Lu4Te3S4 (C2/m)

This crystal was derived from Y4Te3S4 (C2/m; itself a constructed crystal) by replacing Y by Lu.

How was it computed?
VASP relaxed the cell in HSE06, with PBE PAW potentials (S, Te_GW, Lu), a 500 eV cutoff, Gaussian smearing of 0.02 eV, 25% exact exchange screened at 0.2 1/Å, and energies, forces and stresses corrected to twice the k-points along each axis by r2SCAN's change. A copy was also relaxed with r2SCAN (VASP) and the machine-learned potential PET-OMat-S.

Computing times, on virtual CPUs of a shared Intel Xeon server
Method | k-points | One run
HSE06 (VASP) | 3×3×3 | 29 min on 16 CPUs
r2SCAN (VASP) | 4×4×4 | 5.1 min on 4 CPUs
OFR2 (VASP) | 4×4×4 | 4.1 min on 4 CPUs
SCAN (VASP) | 4×4×4 | 10 min on 4 CPUs
PET-OMat-S | n/a | under 1 s on 1 CPU
One run is the wall time to compute the 11-atom cell from scratch, at fixed geometry with those k-points, plus any analysis of its bands, orbitals and charges, which differs between methods. Semilocal runs correct the energies, forces and stresses of HSE06 (VASP) for a coarse k-mesh, and a single run's time leaves them out.

Spin-orbit coupling is left out of the properties listed below, though the crystal holds Te. The formation energy's elemental references include the S8 molecule. The HSE06 k-mesh is coarse, which can put its gap about 0.05 eV off.

Where are the atoms?
The crystal is monoclinic (C2/m). Its primitive cell in fractional coordinates:
a, b, c = 7.588, 7.588, 6.614 Å; α, β, γ = 95.91°, 95.91°, 128.27°
S 0.7172 0.2828 0
S 0.2828 0.7172 0
S 0.7884 0.2116 0.5
S 0.2116 0.7884 0.5
Lu 0.9006 0.5781 0.7441
Lu 0.0994 0.4219 0.2559
Lu 0.4219 0.0994 0.2559
Lu 0.5781 0.9006 0.7441
Te 0 0 0
Te 0.3675 0.3675 0.6357
Te 0.6325 0.6325 0.3643

What is known of its stability?
At 0 K, PET-OMat-S finds a vibration that is very soft or unstable.

What does the calculation predict?
Property | HSE06 | r2SCAN | PET-OMat-S
Band gap (eV) | 2.07 | 1.59 | n/a
Formation energy (eV/atom) | −1.825 | −1.878 | −1.655
Volume per atom (Å³) | 26.41 | 26.29 | 26.40
Bulk modulus (GPa) | n/a | n/a | 54
Harmonic-mean electron mass (m_e) | n/a | 0.328 | n/a

In HSE06 the gap is nearly direct.